Relaxed structures: Al0.25Ga0.75As0.5625P0.375Sb0.0625/In0.125Al0.6875Ga0.1875P on GaAs(001)

Each layer is strained to the substrate's lattice, and an alloy is one quasirandom cell.

Bulk Al0.25Ga0.75As0.5625P0.375Sb0.0625, strained in its (001) plane (4 Al, 9 As, 12 Ga, 6 P and 1 Sb atoms), relaxed in r2SCAN+rVV10:
32
Lattice="7.9917 0 0 0 7.9917 0 0 0 11.1214" pbc="T T T"
Ga 3.993 0.013 0.649
Ga 0.051 3.997 0.643
Al 0.005 7.991 0.594
Ga 3.943 3.98 0.694
As 1.996 0.01 2.036
As 5.996 0.014 2.034
P 1.999 3.98 2.031
As 5.991 3.982 2.034
Ga 1.998 2.051 3.434
Ga 2.072 5.934 3.361
Ga 5.906 5.99 3.412
Ga 5.993 2.002 3.484
As 0.016 2.012 4.884
As 3.979 2.01 4.89
Sb 0.012 5.988 4.887
As 3.972 5.98 4.889
Al 3.941 0.003 6.307
Ga 3.991 3.992 6.345
Al 0.052 0.101 6.378
Ga 0.001 3.916 6.397
P 2.003 0.017 7.705
As 5.986 0.014 7.697
P 1.996 3.979 7.693
P 5.993 3.978 7.693
Ga 1.976 2.007 9.033
Ga 6.043 5.936 9.047
Ga 1.954 5.984 9.009
Al 6.034 2.05 9.071
P 0.02 2.014 10.407
As 3.99 2.015 10.399
P 0.016 5.977 10.404
As 3.985 5.976 10.4

A superlattice of the two layers (21 Al, 15 As, 23 Ga, 4 In, 31 P and 2 Sb atoms), relaxed in r2SCAN:
96
Lattice="7.9917 0 0 0 7.9917 0 0 0 32.781" pbc="T T T"
Ga 4.01 0.005 0.644
Ga 0.021 4.014 0.726
Ga 3.976 3.988 0.661
Al 7.977 7.972 0.728
P 2.029 3.976 2.021
As 2.03 0.016 2.061
As 5.964 4 2.087
As 5.961 7.988 2.102
Ga 2.015 2.059 3.444
Ga 2.097 5.928 3.359
Ga 5.975 2.005 3.509
Ga 5.882 5.989 3.471
As 0.019 2.019 4.878
As 3.974 2.016 4.916
Sb 0.027 5.991 4.878
As 3.956 5.981 4.927
Al 3.935 0.008 6.319
Al 0.057 0.105 6.367
Ga 0.004 3.923 6.387
Ga 3.987 3.993 6.355
P 1.999 0.02 7.7
As 5.99 0.016 7.686
P 1.994 3.983 7.683
P 5.994 3.983 7.679
Ga 1.973 2.015 9.009
Al 6.032 2.057 9.047
Ga 6.04 5.936 9.031
Ga 1.954 5.983 8.991
P 0.021 2.03 10.363
As 3.986 2.023 10.37
P 0.016 5.97 10.371
As 3.982 5.976 10.385
Al 0.009 0.009 11.635
Ga 3.989 0.024 11.737
Ga 0.057 3.995 11.734
Ga 3.936 3.977 11.798
As 1.968 0.018 13.089
As 6.024 0.032 13.066
P 1.99 3.98 13.144
As 5.999 3.97 13.112
Ga 2.04 5.968 14.437
Ga 5.942 6.013 14.422
Ga 1.97 2.023 14.521
Ga 6.025 1.984 14.553
As 3.989 1.907 15.897
As 4.005 6.09 15.85
As 0.01 2.004 16.02
Sb 7.971 5.985 15.979
In 4.025 4.015 17.387
Al 4.004 7.976 17.393
Al 7.979 0.073 17.507
Al 7.968 3.919 17.526
P 2.022 7.905 18.724
P 5.964 0.015 18.806
P 1.935 4.077 18.805
P 6.058 3.976 18.909
In 2.015 1.979 20.185
Al 5.982 1.979 20.193
Ga 1.99 6.004 20.153
Al 6.004 6.008 20.154
P -0.001 6.006 21.486
P 3.997 5.995 21.474
P 4.093 1.994 21.598
P 7.898 1.987 21.574
Ga 4.009 4.021 22.841
Al 7.978 4.013 22.823
Al 4.009 7.966 22.84
Al 7.98 7.974 22.821
P 1.994 3.996 24.136
P 1.983 7.989 24.11
P 6.01 7.974 24.134
P 5.999 4.006 24.163
Al 1.985 1.98 25.444
Al 6.009 1.979 25.443
Ga 1.981 6.006 25.438
Al 6.008 6.005 25.441
P 3.997 1.896 26.713
P 4.006 6.085 26.692
P 0.001 1.996 26.793
P 7.977 5.991 26.769
In 4.016 4.005 28.11
Al 7.976 4.013 28.098
Al 4.013 7.97 28.105
Al 7.975 7.97 28.097
P 1.993 7.885 29.363
P 6.103 3.995 29.542
P 1.894 4.091 29.454
P 6.002 7.984 29.464
In 1.962 1.97 30.799
Al 6.025 1.985 30.812
Ga 1.979 6.009 30.81
Al 6.016 5.999 30.821
P 4.085 2.001 32.148
P 3.991 5.989 32.109
P 0.005 6.006 32.167
P 7.894 1.985 32.254
